Relaxed surfaces of AgSb3 (R-3m)

Miller indices refer to the conventional cell with roughly a = 4.2 Å, c = 20.7 Å. A slab's termination, or an adsorbate's site, needn't be the most stable one. Unless it was free, the lattice is the bulk crystal's, which may come from another functional.

A (10-14) slab (3 Ag and 9 Sb atoms), relaxed in RPBE with the first 7 atoms held:
12
Lattice="4.2983 0 0 0 8.5177 0 0 0 20.6297" pbc="T T F"
Ag 2.149 6.229 5.949
Sb 0 4.273 5.99
Sb 2.149 2.026 6.17
Sb 0 8.218 6.283
Sb 2.149 6.513 8.975
Ag 0 0 9.065
Sb 0 4.259 9.065
Sb 2.149 2.032 9.085
Sb 0 0.263 11.847
Sb 2.149 6.465 11.958
Sb 0 4.211 12.133
Ag 2.149 2.248 12.154

A (10-14) slab with O2H added as an adsorbate (6 Ag, 1 H, 2 O and 18 Sb atoms), relaxed in RPBE with the first 14 atoms held:
27
Lattice="-8.5965 0 0 -4.2983 -8.5177 0 0 0 20.6297" pbc="T T F"
Ag -6.447 -2.288 5.949
Ag -2.149 -2.288 5.949
Sb -8.597 -4.244 5.99
Sb -4.298 -4.244 5.99
Sb -10.746 -6.492 6.17
Sb -6.447 -6.492 6.17
Sb -8.597 -0.299 6.283
Sb -4.298 -0.299 6.283
Sb -6.447 -2.004 8.975
Sb -2.149 -2.004 8.975
Sb -8.597 -4.259 9.065
Sb -4.298 -4.259 9.065
Ag -4.298 0 9.065
Ag 0 0 9.065
Sb -10.725 -6.508 9.075
Sb -6.469 -6.502 9.069
Sb -4.344 -8.371 11.847
Sb -8.658 -8.324 11.83
Sb -6.485 -2.113 11.982
Sb -2.132 -2.112 11.969
Ag -10.769 -6.334 12.236
Ag -6.488 -6.348 12.181
Sb -8.618 -4.332 12.158
Sb -4.334 -4.379 12.469
O -4.496 -4.124 14.539
O -3.528 -5.005 15.223
H -2.897 -4.337 15.558

A (10-14) slab with O2H added as an adsorbate (6 Ag, 1 H, 2 O and 18 Sb atoms), relaxed in RPBE with the first 14 atoms held:
27
Lattice="-8.5965 0 0 -4.2983 -8.5177 0 0 0 20.6297" pbc="T T F"
Ag -6.447 -2.288 5.949
Ag -2.149 -2.288 5.949
Sb -8.597 -4.244 5.99
Sb -4.298 -4.244 5.99
Sb -10.746 -6.492 6.17
Sb -6.447 -6.492 6.17
Sb -8.597 -0.299 6.283
Sb -4.298 -0.299 6.283
Sb -6.447 -2.004 8.975
Sb -2.149 -2.004 8.975
Sb -8.597 -4.259 9.065
Sb -4.298 -4.259 9.065
Ag -4.298 0 9.065
Ag 0 0 9.065
Sb -10.786 -6.517 9.089
Sb -6.41 -6.499 9.093
Sb -8.585 -8.298 11.83
Sb -6.451 -2.088 11.973
Sb -2.139 -2.107 11.953
Ag -10.705 -6.277 12.141
Sb -8.554 -4.309 12.14
Ag -6.424 -6.3 12.155
Sb -4.241 -4.299 12.171
Sb -4.24 -8.276 12.303
O -8.452 -0.047 14.376
O -5.134 -7.675 15.035
H -4.526 -7.063 15.494
